Relaxed structures from a DFT study of an adlayer of CN on Co/Si-terminated CoSi(100)

They can include metastable forms and reference structures, such as a clean host or a free molecule. Learned potentials proposed many of the starting structures, and made any amorphous part.

A slab (C16Co48N16Si48), relaxed in rev-vdW-DF2 with the first 48 atoms held:
128
Lattice="12.4992 0 0 -3.1248 9.3744 0 0 0 25" pbc="T T F"
Co 0 2.219 6
Co 6.25 2.219 6
Co 3.125 5.344 6
Co 9.374 5.344 6
Co 0 8.469 6
Co 6.25 8.469 6
Si 0.983 0 6.055
Si 7.232 0 6.055
Si 4.107 3.125 6.055
Si 10.357 3.125 6.055
Si 0.983 6.25 6.055
Si 7.232 6.25 6.055
Si 4.687 0.58 6.874
Si 10.937 0.58 6.874
Co 2.468 1.562 6.929
Co 8.718 1.562 6.929
Si 1.562 3.704 6.874
Si 7.812 3.704 6.874
Co -0.657 4.687 6.929
Co 5.593 4.687 6.929
Si -1.562 6.829 6.874
Si 4.687 6.829 6.874
Co 2.468 7.812 6.929
Co 8.718 7.812 6.929
Co 4.687 2.468 8.21
Co 10.937 2.468 8.21
Co 1.562 5.593 8.21
Co 7.812 5.593 8.21
Co -1.562 8.718 8.21
Co 4.687 8.718 8.21
Si 0.58 1.562 8.264
Si 6.829 1.562 8.264
Si 3.704 4.687 8.264
Si 9.954 4.687 8.264
Si 0.58 7.812 8.264
Si 6.829 7.812 8.264
Co 5.344 0 9.139
Co 11.594 0 9.139
Si 3.125 0.983 9.084
Si 9.374 0.983 9.084
Co 2.219 3.125 9.139
Co 8.469 3.125 9.139
Si 0 4.107 9.084
Si 6.25 4.107 9.084
Co -0.906 6.25 9.139
Co 5.344 6.25 9.139
Si 3.125 7.232 9.084
Si 9.374 7.232 9.084
Co -0.005 2.214 10.405
Co 6.245 2.214 10.405
Co 3.109 5.34 10.443
Co 9.359 5.34 10.443
Co -0.005 8.431 10.432
Co 6.244 8.431 10.431
Si 4.109 3.157 10.481
Si 10.358 3.157 10.48
Si -2.132 9.348 10.458
Si 4.117 9.348 10.458
Si 0.981 6.223 10.583
Si 7.231 6.223 10.583
Si 4.708 0.596 11.222
Si 10.957 0.596 11.222
Co 2.511 1.542 11.26
Co 8.76 1.542 11.26
Si 1.539 3.641 11.302
Si 7.789 3.641 11.302
Co -0.652 4.699 11.317
Co 5.597 4.699 11.317
Co 2.492 7.826 11.307
Co 8.742 7.826 11.307
Si -1.614 6.778 11.416
Si 4.636 6.778 11.416
Si 0.667 1.635 12.571
Si 6.917 1.635 12.571
Co 4.596 2.388 12.6
Co 10.845 2.389 12.6
Co -1.507 8.748 12.625
Co 4.742 8.748 12.625
Si 0.614 8.099 12.651
Si 6.864 8.099 12.65
Si 3.772 4.6 12.761
Si 10.021 4.6 12.76
Co 1.566 5.244 12.769
Co 7.815 5.244 12.769
Co 5.463 0.128 13.44
Co 11.713 0.128 13.44
Co -0.808 6.046 13.675
Co 5.442 6.046 13.675
Si 3.087 0.792 13.85
Si 9.337 0.793 13.849
Co 2.211 2.915 13.809
Co 8.46 2.916 13.809
C 0.984 6.788 13.874
C 7.234 6.788 13.875
C -2.389 8.485 14.143
C 3.861 8.485 14.143
C 5.343 1.657 14.338
C 11.593 1.657 14.338
Si 0.296 4.153 14.522
Si 6.546 4.153 14.522
N 1.916 6.189 14.486
N 8.166 6.188 14.486
N -0.943 2.846 14.621
N 5.307 2.846 14.621
C 3.025 3.861 15.126
C 9.275 3.861 15.126
N 3.249 8.195 15.164
N 9.5 8.194 15.165
C 1.564 1.967 15.268
C 7.814 1.967 15.268
Si 3.426 6.379 15.343
Si 9.677 6.378 15.342
C -0.892 6.442 15.411
C 5.357 6.442 15.41
C 3.453 0.071 15.533
C 9.703 0.07 15.532
N 3.299 4.683 15.947
N 9.549 4.683 15.947
N 1.156 1.453 16.243
N 7.407 1.453 16.243
C 0.494 4.396 16.357
C 6.744 4.396 16.357
N -1.339 6.737 16.491
N 4.909 6.736 16.491
N 0.687 8.887 16.494
N 6.936 8.885 16.493
N 0.599 4.543 17.507
N 6.848 4.543 17.507

A slab (C16Co48N16Si48), relaxed in rev-vdW-DF2 with the first 48 atoms held:
128
Lattice="12.4992 0 0 -3.1248 9.3744 0 0 0 25" pbc="T T F"
Co 0 2.219 6
Co 6.25 2.219 6
Co 3.125 5.344 6
Co 9.374 5.344 6
Co 0 8.469 6
Co 6.25 8.469 6
Si 0.983 0 6.055
Si 7.232 0 6.055
Si 4.107 3.125 6.055
Si 10.357 3.125 6.055
Si 0.983 6.25 6.055
Si 7.232 6.25 6.055
Si 4.687 0.58 6.874
Si 10.937 0.58 6.874
Co 2.468 1.562 6.929
Co 8.718 1.562 6.929
Si 1.562 3.704 6.874
Si 7.812 3.704 6.874
Co -0.657 4.687 6.929
Co 5.593 4.687 6.929
Si -1.562 6.829 6.874
Si 4.687 6.829 6.874
Co 2.468 7.812 6.929
Co 8.718 7.812 6.929
Co 4.687 2.468 8.21
Co 10.937 2.468 8.21
Co 1.562 5.593 8.21
Co 7.812 5.593 8.21
Co -1.562 8.718 8.21
Co 4.687 8.718 8.21
Si 0.58 1.562 8.264
Si 6.829 1.562 8.264
Si 3.704 4.687 8.264
Si 9.954 4.687 8.264
Si 0.58 7.812 8.264
Si 6.829 7.812 8.264
Co 5.344 0 9.139
Co 11.594 0 9.139
Si 3.125 0.983 9.084
Si 9.374 0.983 9.084
Co 2.219 3.125 9.139
Co 8.469 3.125 9.139
Si 0 4.107 9.084
Si 6.25 4.107 9.084
Co -0.906 6.25 9.139
Co 5.344 6.25 9.139
Si 3.125 7.232 9.084
Si 9.374 7.232 9.084
Co 6.236 2.231 10.331
Co 3.104 5.335 10.434
Co 9.41 5.391 10.4
Co 6.248 8.449 10.372
Co 0.019 8.481 10.428
Si 0.981 0.004 10.519
Si 7.226 0.081 10.469
Co 0.003 2.229 10.458
Si 4.102 3.12 10.486
Si 10.311 3.135 10.546
Si 0.97 6.23 10.527
Si 7.257 6.162 10.46
Si 10.927 0.511 11.283
Si 4.76 0.569 11.28
Co 2.474 1.581 11.331
Co 8.706 1.583 11.302
Si 1.552 3.713 11.349
Co 5.575 4.696 11.33
Si 4.661 6.817 11.25
Co 8.712 7.8 11.349
Co -0.63 4.689 11.35
Si -1.583 6.835 11.364
Co 2.454 7.793 11.37
Si 7.165 3.257 12.053
Co 4.66 8.712 12.488
Co 10.998 2.239 12.618
Co 4.899 2.372 12.556
Si 9.927 4.798 12.643
Co 7.772 5.502 12.56
Si 6.725 7.778 12.576
Co -1.458 8.72 12.614
Si 0.59 7.768 12.723
Si 3.88 4.624 12.786
Co 1.654 5.514 12.815
Si 0.693 1.706 12.934
Si 9.202 0.824 13.428
Si 3.221 0.982 13.406
Si 3.249 7.205 13.497
Co 2.415 3.076 13.55
Co -0.761 6.06 13.571
Co 5.298 6.286 13.565
Co 2.223 9.278 13.607
Co 8.704 3.09 13.712
C 8.118 6.664 13.836
Co 8.126 9.099 13.831
N 0.67 0.233 13.993
Si 6.732 1.678 14.075
C 10.366 2.961 14.364
Si 0.495 4.126 14.423
N -0.909 2.929 14.495
C 2.055 6.006 14.575
C 10.544 5.506 14.812
N 8.426 7.334 14.82
C 7.788 3.934 14.933
C -0.571 7.216 14.938
C 4.231 0.327 15.008
C 3.327 3.395 15.042
C 3.181 8.656 15.071
C 10.044 0.188 15.192
C 0.335 0.025 15.289
C 5.402 6.823 15.295
Si 5.395 4.922 15.477
N 7.011 4.384 15.72
N 2.275 6.174 15.73
N 3.446 0.706 15.81
N 4.119 3.829 15.85
N 9.932 5.673 15.828
C 6.517 1.814 15.935
Si 9.755 7.564 16.038
N -0.917 7.683 15.982
N 3.634 8.513 16.149
N 9.442 0.39 16.187
C 0.243 1.036 16.274
C 0.469 4.415 16.253
N 5.43 6.485 16.462
N 6.288 1.943 17.07
N 0.203 1.652 17.266
N 0.284 4.684 17.371
C 9.038 7.697 17.703
N 8.519 7.771 18.74

A slab (C16Co48N16Si48), relaxed in rev-vdW-DF2 with the first 48 atoms held:
128
Lattice="12.4992 0 0 -3.1248 9.3744 0 0 0 25" pbc="T T F"
Co 0 2.219 6
Co 6.25 2.219 6
Co 3.125 5.344 6
Co 9.374 5.344 6
Co 0 8.469 6
Co 6.25 8.469 6
Si 0.983 0 6.055
Si 7.232 0 6.055
Si 4.107 3.125 6.055
Si 10.357 3.125 6.055
Si 0.983 6.25 6.055
Si 7.232 6.25 6.055
Si 4.687 0.58 6.874
Si 10.937 0.58 6.874
Co 2.468 1.562 6.929
Co 8.718 1.562 6.929
Si 1.562 3.704 6.874
Si 7.812 3.704 6.874
Co -0.657 4.687 6.929
Co 5.593 4.687 6.929
Si -1.562 6.829 6.874
Si 4.687 6.829 6.874
Co 2.468 7.812 6.929
Co 8.718 7.812 6.929
Co 4.687 2.468 8.21
Co 10.937 2.468 8.21
Co 1.562 5.593 8.21
Co 7.812 5.593 8.21
Co -1.562 8.718 8.21
Co 4.687 8.718 8.21
Si 0.58 1.562 8.264
Si 6.829 1.562 8.264
Si 3.704 4.687 8.264
Si 9.954 4.687 8.264
Si 0.58 7.812 8.264
Si 6.829 7.812 8.264
Co 5.344 0 9.139
Co 11.594 0 9.139
Si 3.125 0.983 9.084
Si 9.374 0.983 9.084
Co 2.219 3.125 9.139
Co 8.469 3.125 9.139
Si 0 4.107 9.084
Si 6.25 4.107 9.084
Co -0.906 6.25 9.139
Co 5.344 6.25 9.139
Si 3.125 7.232 9.084
Si 9.374 7.232 9.084
Co 0.011 2.244 10.397
Co 6.241 2.219 10.406
Co 3.12 5.346 10.446
Co 9.365 5.35 10.427
Co 0.007 8.442 10.428
Co 6.214 8.424 10.436
Si -2.128 9.365 10.448
Si 4.106 3.161 10.477
Si 10.352 3.185 10.463
Si 4.101 9.35 10.482
Si 0.977 6.223 10.598
Si 7.239 6.203 10.591
Si 4.699 0.573 11.24
Si 10.949 0.585 11.19
Co 8.728 1.547 11.272
Co 2.486 1.571 11.274
Si 7.817 3.647 11.291
Si 1.55 3.693 11.305
Co 5.633 4.674 11.328
Co 2.489 7.812 11.313
Co 8.745 7.818 11.27
Co -0.66 4.698 11.35
Si -1.628 6.765 11.434
Si 4.634 6.771 11.454
Co 10.913 2.351 12.482
Si 6.908 1.67 12.623
Si 0.68 1.752 12.629
Co 4.652 2.343 12.558
Si 6.836 8.194 12.605
Co -1.477 8.767 12.568
Si 0.635 8.066 12.677
Co 4.694 8.766 12.686
Si 3.822 4.536 12.807
Co 7.963 5.157 12.834
Co 1.656 5.303 12.781
Si 10.117 4.466 12.976
Co 11.662 0.247 13.439
Co 5.399 0.215 13.538
Co 5.584 5.879 13.585
C 7.312 6.746 13.623
Co -0.781 5.989 13.698
Si 3.098 0.804 13.842
Si 9.388 0.714 13.947
Co 8.554 2.828 13.851
Co 2.282 2.972 13.886
C 0.905 6.737 13.977
C -2.349 8.639 14.063
C 11.603 1.899 14.224
C 3.777 8.552 14.197
C 5.304 1.877 14.348
N 8.307 6.467 14.348
N 1.957 6.273 14.501
Si 6.666 4.055 14.605
Si 0.305 4.187 14.717
N 9.41 8.669 15.038
N -0.632 2.724 15.078
N 5.534 2.783 15.144
C 3.051 3.969 15.177
C 5.233 6.337 15.217
N 3.178 8.297 15.241
C 8.029 1.814 15.327
C 9.461 3.615 15.277
C -1.541 6.317 15.266
C 1.802 2.118 15.478
C 0.21 9.3 15.487
Si 3.229 6.509 15.64
C 6.779 9.123 15.572
Si 8.707 7.197 15.882
N 3.239 4.759 16.058
N -2.172 6.627 16.241
N 7.756 1.267 16.333
N 9.898 3.877 16.334
C 7.247 4.882 16.297
N 4.884 6.687 16.335
N 7.322 8.358 16.297
N 0.464 8.584 16.375
C 0.537 4.807 16.462
N 1.539 1.732 16.556
N 7.791 5.811 16.761
N 0.685 5.304 17.505

A slab (C16Co48N16Si48), relaxed in rev-vdW-DF2 with the first 48 atoms held:
128
Lattice="12.4992 0 0 -3.1248 9.3744 0 0 0 25" pbc="T T F"
Co 0 2.219 6
Co 6.25 2.219 6
Co 3.125 5.344 6
Co 9.374 5.344 6
Co 0 8.469 6
Co 6.25 8.469 6
Si 0.983 0 6.055
Si 7.232 0 6.055
Si 4.107 3.125 6.055
Si 10.357 3.125 6.055
Si 0.983 6.25 6.055
Si 7.232 6.25 6.055
Si 4.687 0.58 6.874
Si 10.937 0.58 6.874
Co 2.468 1.562 6.929
Co 8.718 1.562 6.929
Si 1.562 3.704 6.874
Si 7.812 3.704 6.874
Co -0.657 4.687 6.929
Co 5.593 4.687 6.929
Si -1.562 6.829 6.874
Si 4.687 6.829 6.874
Co 2.468 7.812 6.929
Co 8.718 7.812 6.929
Co 4.687 2.468 8.21
Co 10.937 2.468 8.21
Co 1.562 5.593 8.21
Co 7.812 5.593 8.21
Co -1.562 8.718 8.21
Co 4.687 8.718 8.21
Si 0.58 1.562 8.264
Si 6.829 1.562 8.264
Si 3.704 4.687 8.264
Si 9.954 4.687 8.264
Si 0.58 7.812 8.264
Si 6.829 7.812 8.264
Co 5.344 0 9.139
Co 11.594 0 9.139
Si 3.125 0.983 9.084
Si 9.374 0.983 9.084
Co 2.219 3.125 9.139
Co 8.469 3.125 9.139
Si 0 4.107 9.084
Si 6.25 4.107 9.084
Co -0.906 6.25 9.139
Co 5.344 6.25 9.139
Si 3.125 7.232 9.084
Si 9.374 7.232 9.084
Co 0.017 2.229 10.406
Co 6.267 2.229 10.406
Co 3.109 5.336 10.418
Co 9.358 5.336 10.418
Co -0.018 8.465 10.405
Co 6.232 8.465 10.405
Si 0.981 0.021 10.51
Si 7.231 0.021 10.51
Si 4.114 3.105 10.508
Si 10.364 3.105 10.509
Si 0.972 6.24 10.466
Si 7.222 6.24 10.466
Si 4.692 0.556 11.265
Si 10.941 0.556 11.265
Si 1.55 3.679 11.301
Si 7.8 3.679 11.301
Si -1.566 6.833 11.296
Si 4.684 6.833 11.296
Co 2.522 7.798 11.325
Co 8.771 7.798 11.325
Co 2.473 1.532 11.381
Co 8.722 1.532 11.381
Co -0.64 4.655 11.417
Co 5.61 4.655 11.417
Co 4.79 2.326 12.591
Co 11.04 2.326 12.591
Si 3.672 4.785 12.627
Si 9.922 4.786 12.627
Si 0.601 7.875 12.587
Si 6.851 7.875 12.587
Co 1.557 5.676 12.668
Co 7.807 5.676 12.668
Co -1.463 8.703 12.73
Co 4.787 8.703 12.731
Si 0.691 1.504 12.919
Si 6.941 1.504 12.919
Co 2.243 3.145 13.525
Co 8.493 3.145 13.525
Co 2.227 9.29 13.489
Co 8.476 9.29 13.489
Si 0.144 4.001 13.623
Si 6.393 4.001 13.623
Co -1.117 6.272 13.599
Co 5.133 6.271 13.6
Si 3.056 7.163 13.622
Si 9.306 7.163 13.622
Si 3.225 0.851 13.801
Si 9.475 0.851 13.802
C 3.904 3.183 14.197
C 10.153 3.184 14.197
C 0.853 5.865 14.349
C 7.103 5.865 14.35
C -1.218 8.228 14.538
C 5.031 8.228 14.54
N 5.072 3.276 14.562
N 11.322 3.276 14.562
C -0.084 0.932 14.849
C 6.165 0.932 14.849
C 4 5.813 15.032
C 10.251 5.813 15.032
C 2.068 8.23 15.052
C 8.318 8.23 15.053
C 1.65 3.409 15.262
C 7.901 3.41 15.263
N 0.29 5.861 15.405
N 6.539 5.86 15.406
C 3.256 1.057 15.637
C 9.507 1.057 15.638
N -1.106 8.229 15.717
N 5.142 8.229 15.719
N 0.232 1.232 15.942
N 6.482 1.232 15.943
N 3.468 5.532 16.04
N 9.72 5.531 16.041
N 1.928 7.87 16.166
N 8.18 7.87 16.167
N 1.394 3.596 16.39
N 7.647 3.595 16.392
N 3.493 1.319 16.75
N 9.743 1.319 16.75

A slab (C17Co48N17Si48), relaxed in rev-vdW-DF2 with the first 48 atoms held:
130
Lattice="12.4992 0 0 -3.1248 9.3744 0 0 0 25" pbc="T T F"
Co 0 2.219 6
Co 6.25 2.219 6
Co 3.125 5.344 6
Co 9.374 5.344 6
Co 0 8.469 6
Co 6.25 8.469 6
Si 0.983 0 6.055
Si 7.232 0 6.055
Si 4.107 3.125 6.055
Si 10.357 3.125 6.055
Si 0.983 6.25 6.055
Si 7.232 6.25 6.055
Si 4.687 0.58 6.874
Si 10.937 0.58 6.874
Co 2.468 1.562 6.929
Co 8.718 1.562 6.929
Si 1.562 3.704 6.874
Si 7.812 3.704 6.874
Co -0.657 4.687 6.929
Co 5.593 4.687 6.929
Si -1.562 6.829 6.874
Si 4.687 6.829 6.874
Co 2.468 7.812 6.929
Co 8.718 7.812 6.929
Co 4.687 2.468 8.21
Co 10.937 2.468 8.21
Co 1.562 5.593 8.21
Co 7.812 5.593 8.21
Co -1.562 8.718 8.21
Co 4.687 8.718 8.21
Si 0.58 1.562 8.264
Si 6.829 1.562 8.264
Si 3.704 4.687 8.264
Si 9.954 4.687 8.264
Si 0.58 7.812 8.264
Si 6.829 7.812 8.264
Co 5.344 0 9.139
Co 11.594 0 9.139
Si 3.125 0.983 9.084
Si 9.374 0.983 9.084
Co 2.219 3.125 9.139
Co 8.469 3.125 9.139
Si 0 4.107 9.084
Si 6.25 4.107 9.084
Co -0.906 6.25 9.139
Co 5.344 6.25 9.139
Si 3.125 7.232 9.084
Si 9.374 7.232 9.084
Co -0.003 2.226 10.364
Co 6.244 2.209 10.421
Co 9.389 5.352 10.43
Co 6.219 8.431 10.42
Co 0.033 8.471 10.446
Si 4.104 3.099 10.482
Si 10.372 3.158 10.477
Co 3.105 5.329 10.45
Si 7.234 6.257 10.452
Si 4.104 9.343 10.5
Si -2.122 9.351 10.474
Si 0.972 6.246 10.567
Si 7.857 3.66 11.245
Si 4.706 0.545 11.319
Si 10.908 0.493 11.28
Co 8.747 1.531 11.273
Co 2.517 1.552 11.34
Si 1.536 3.68 11.309
Co -0.653 4.74 11.343
Si 4.692 6.821 11.315
Co 8.746 7.771 11.266
Co 5.59 4.675 11.366
Si -1.559 6.877 11.386
Co 2.508 7.727 11.491
Si 0.531 1.675 12.482
Co 10.928 2.349 12.521
Co 7.796 5.493 12.578
Co -1.453 8.814 12.619
Si 6.96 1.598 12.659
Co 4.752 2.415 12.699
Si 3.705 4.539 12.689
Co 4.84 8.798 12.733
Si 9.985 4.982 12.754
Co 1.537 5.373 12.836
Si 6.974 7.75 12.771
Si 0.613 7.909 12.857
Co 5.439 0.042 13.451
Co 8.466 3.087 13.536
Si 6.319 3.944 13.467
Co 5.403 6.217 13.514
Co 8.488 9.222 13.494
Co 2.186 2.939 13.604
Si 3.398 7.29 13.642
Co -0.802 6.284 13.704
Si 9.541 0.839 13.771
Si 3.232 0.85 13.92
C 0.852 0.395 13.977
C 10.186 3.296 14.063
C 8.096 5.823 14.292
N 0.967 1.611 14.373
N 11.387 3.152 14.362
C 2.267 5.777 14.405
C 5.127 1.763 14.481
Si 0.238 4.336 14.481
C 4.09 9.108 14.461
C 5.381 4.892 14.891
C 0.185 7.271 14.924
C 5.725 7.074 15.127
N 2.903 6.403 15.215
C 8.566 8.753 15.201
C 7.988 3.115 15.331
C 2.681 3.361 15.341
C -1.632 6.197 15.267
N 8.128 5.908 15.468
C 9.607 0.945 15.618
N 3.793 9.16 15.616
C 2.82 0.56 15.729
N 5.282 1.833 15.662
N 0.778 7.704 15.845
N 5.36 4.359 15.951
N 6.034 7.464 16.187
C 0.303 4.37 16.317
N 8.781 8.381 16.316
N -2.043 6.258 16.387
N 7.849 3.273 16.481
N 2.945 3.608 16.454
N 9.87 1.103 16.742
N 2.314 0.474 16.776
Si 8.842 6.734 16.806
N 0.073 4.391 17.459
C 8.28 6.316 18.453
N 7.937 6.062 19.534

A slab (C18Co48N18Si48), relaxed in rev-vdW-DF2 with the first 48 atoms held:
132
Lattice="12.4992 0 0 -3.1248 9.3744 0 0 0 25" pbc="T T F"
Co 0 2.219 6
Co 6.25 2.219 6
Co 3.125 5.344 6
Co 9.374 5.344 6
Co 0 8.469 6
Co 6.25 8.469 6
Si 0.983 0 6.055
Si 7.232 0 6.055
Si 4.107 3.125 6.055
Si 10.357 3.125 6.055
Si 0.983 6.25 6.055
Si 7.232 6.25 6.055
Si 4.687 0.58 6.874
Si 10.937 0.58 6.874
Co 2.468 1.562 6.929
Co 8.718 1.562 6.929
Si 1.562 3.704 6.874
Si 7.812 3.704 6.874
Co -0.657 4.687 6.929
Co 5.593 4.687 6.929
Si -1.562 6.829 6.874
Si 4.687 6.829 6.874
Co 2.468 7.812 6.929
Co 8.718 7.812 6.929
Co 4.687 2.468 8.21
Co 10.937 2.468 8.21
Co 1.562 5.593 8.21
Co 7.812 5.593 8.21
Co -1.562 8.718 8.21
Co 4.687 8.718 8.21
Si 0.58 1.562 8.264
Si 6.829 1.562 8.264
Si 3.704 4.687 8.264
Si 9.954 4.687 8.264
Si 0.58 7.812 8.264
Si 6.829 7.812 8.264
Co 5.344 0 9.139
Co 11.594 0 9.139
Si 3.125 0.983 9.084
Si 9.374 0.983 9.084
Co 2.219 3.125 9.139
Co 8.469 3.125 9.139
Si 0 4.107 9.084
Si 6.25 4.107 9.084
Co -0.906 6.25 9.139
Co 5.344 6.25 9.139
Si 3.125 7.232 9.084
Si 9.374 7.232 9.084
Co 0.004 2.232 10.439
Co 9.382 5.332 10.436
Co 3.098 5.359 10.422
Co 6.264 8.445 10.396
Co 0.005 8.459 10.435
Si 0.996 0.003 10.473
Si 7.213 0.023 10.46
Co 6.268 2.255 10.466
Si 4.109 3.152 10.47
Si 10.347 3.157 10.491
Si 7.262 6.231 10.496
Si 0.963 6.252 10.516
Si 10.962 0.539 11.188
Si 4.682 6.827 11.245
Si 4.687 0.573 11.336
Co 2.504 1.554 11.307
Co 8.686 1.551 11.334
Si 7.846 3.741 11.312
Si -1.536 6.789 11.319
Co 8.793 7.737 11.347
Si 1.524 3.71 11.379
Co -0.669 4.704 11.364
Co 5.655 4.743 11.382
Co 2.468 7.807 11.374
Co 4.73 8.642 12.518
Co 10.892 2.335 12.56
Co 4.721 2.541 12.597
Si 3.719 4.805 12.602
Co -1.556 8.681 12.643
Si 0.659 1.722 12.662
Co 1.664 5.579 12.717
Si 6.911 7.71 12.699
Si 6.897 1.867 12.831
Co 7.978 5.53 12.799
Si 0.613 7.739 12.789
Si 10.13 4.616 12.945
Co 8.515 9.286 13.237
Si 9.491 0.628 13.312
Si 3.111 0.863 13.536
Co 2.004 9.335 13.576
Co 2.299 2.908 13.726
Si 5.956 4.215 13.744
Co -0.949 6.276 13.701
Co 5.329 6.382 13.687
Si 3.116 7.17 13.725
Si 9.436 7.201 13.721
C 7.099 0.11 13.969
C 9.787 3.05 13.951
C 11.82 1.692 14.116
C 4.291 3.047 14.328
Co 7.825 3.367 14.301
C 1.548 5.187 14.441
C -1.552 9.143 14.426
C 8.169 5.343 14.618
C -1.285 4.819 14.787
C 5.81 7.653 14.939
N 6.644 0.278 15.084
C 9.347 1.153 15.124
N 9.416 2.534 15.104
C 4.275 0.282 15.215
N 11.759 1.205 15.215
C 5.343 5.497 15.348
C 1.484 2.686 15.378
N 3.743 3.304 15.367
C -0.537 6.859 15.44
C 8.931 7.628 15.464
N 1.51 0 15.584
N 1.601 5.211 15.631
C 2.994 7.314 15.591
C 6.828 2.776 15.733
N 5.952 8.508 15.747
N -1.098 4.268 15.841
N 8.348 5.017 15.753
N 9.169 0.393 16.173
N 3.977 0.55 16.319
N 1.011 2.959 16.424
N 5.358 5.272 16.503
N -0.237 6.635 16.558
N 8.585 7.866 16.554
N 6.337 2.471 16.752
Si 0.36 4.693 16.764
N 2.997 7.404 16.755
C 0.44 4.734 18.566
N 0.477 4.741 19.727

A slab (C18Co48N18Si48), relaxed in rev-vdW-DF2 with the first 48 atoms held:
132
Lattice="12.4992 0 0 -3.1248 9.3744 0 0 0 25" pbc="T T F"
Co 0 2.219 6
Co 6.25 2.219 6
Co 3.125 5.344 6
Co 9.374 5.344 6
Co 0 8.469 6
Co 6.25 8.469 6
Si 0.983 0 6.055
Si 7.232 0 6.055
Si 4.107 3.125 6.055
Si 10.357 3.125 6.055
Si 0.983 6.25 6.055
Si 7.232 6.25 6.055
Si 4.687 0.58 6.874
Si 10.937 0.58 6.874
Co 2.468 1.562 6.929
Co 8.718 1.562 6.929
Si 1.562 3.704 6.874
Si 7.812 3.704 6.874
Co -0.657 4.687 6.929
Co 5.593 4.687 6.929
Si -1.562 6.829 6.874
Si 4.687 6.829 6.874
Co 2.468 7.812 6.929
Co 8.718 7.812 6.929
Co 4.687 2.468 8.21
Co 10.937 2.468 8.21
Co 1.562 5.593 8.21
Co 7.812 5.593 8.21
Co -1.562 8.718 8.21
Co 4.687 8.718 8.21
Si 0.58 1.562 8.264
Si 6.829 1.562 8.264
Si 3.704 4.687 8.264
Si 9.954 4.687 8.264
Si 0.58 7.812 8.264
Si 6.829 7.812 8.264
Co 5.344 0 9.139
Co 11.594 0 9.139
Si 3.125 0.983 9.084
Si 9.374 0.983 9.084
Co 2.219 3.125 9.139
Co 8.469 3.125 9.139
Si 0 4.107 9.084
Si 6.25 4.107 9.084
Co -0.906 6.25 9.139
Co 5.344 6.25 9.139
Si 3.125 7.232 9.084
Si 9.374 7.232 9.084
Co 0.032 2.199 10.412
Co 6.251 2.22 10.386
Si 10.369 3.139 10.448
Co 3.131 5.361 10.434
Co 9.352 5.354 10.448
Co -0.024 8.45 10.431
Si 4.116 9.313 10.442
Si 0.987 0.006 10.515
Si 4.107 3.173 10.462
Si 0.985 6.225 10.496
Si 7.223 6.243 10.54
Co 6.244 8.436 10.453
Si 4.67 0.552 11.25
Si 10.959 0.552 11.255
Co 2.532 1.542 11.325
Co 8.716 1.545 11.282
Si 1.557 3.683 11.332
Co -0.614 4.644 11.273
Si -1.546 6.808 11.299
Si 7.773 3.739 11.383
Co 5.603 4.717 11.354
Si 4.684 6.801 11.355
Co 2.496 7.784 11.367
Co 8.737 7.818 11.418
Si 6.863 1.481 12.472
Co 10.941 2.378 12.489
Co 4.785 2.461 12.573
Si 10.051 4.587 12.683
Co 1.584 5.543 12.673
Si 0.616 7.809 12.692
Co 4.665 8.694 12.73
Co -1.475 8.758 12.744
Si 0.619 1.716 12.776
Si 3.792 4.692 12.821
Co 7.954 5.634 12.821
Si 6.823 7.787 12.785
Si 9.444 0.88 13.374
Co 2.402 2.996 13.442
Co -0.894 6.206 13.386
Si 9.529 7.154 13.531
Co 2.192 9.365 13.494
Co 11.567 0.039 13.618
Si 3.225 0.987 13.572
Co 8.537 2.94 13.631
Si 2.966 7.087 13.741
C 6.038 2.73 13.817
Co 5.192 6.355 13.884
C 0.573 5.109 14.098
C 3.842 9.27 14.335
C 7.803 5.415 14.559
C -1.205 9.041 14.567
N 6.836 2.954 14.745
C 11.9 1.238 14.907
N 9.593 3.325 15.143
C 8.653 8.171 15.08
C 4.707 0.626 15.151
C 2.136 3.14 15.186
N -0.018 4.931 15.156
C 4.948 5.176 15.172
C 5.656 7.437 15.195
N 7.315 0.344 15.477
C 2.504 6.951 15.545
N -1.079 9.177 15.734
N 7.735 5.236 15.761
N -0.396 1.908 15.866
C 10.417 3.628 15.915
N 4.58 1.163 16.19
Si 6.743 3.901 16.208
N 5.113 4.511 16.17
N 8.662 7.852 16.217
N 5.711 8.154 16.186
N 1.664 3.338 16.263
Si -0.15 3.611 16.368
C 5.058 9.338 16.383
N 2.238 6.852 16.677
N 8.448 0.795 17.441
N -1.334 6.456 17.378
C 7.836 1.878 17.474
N 7.276 2.95 17.523
C -0.749 7.299 17.925
C -0.297 3.841 18.178
C -0.055 8.277 18.593
N 0.533 9.095 19.177
N -0.415 3.889 19.333
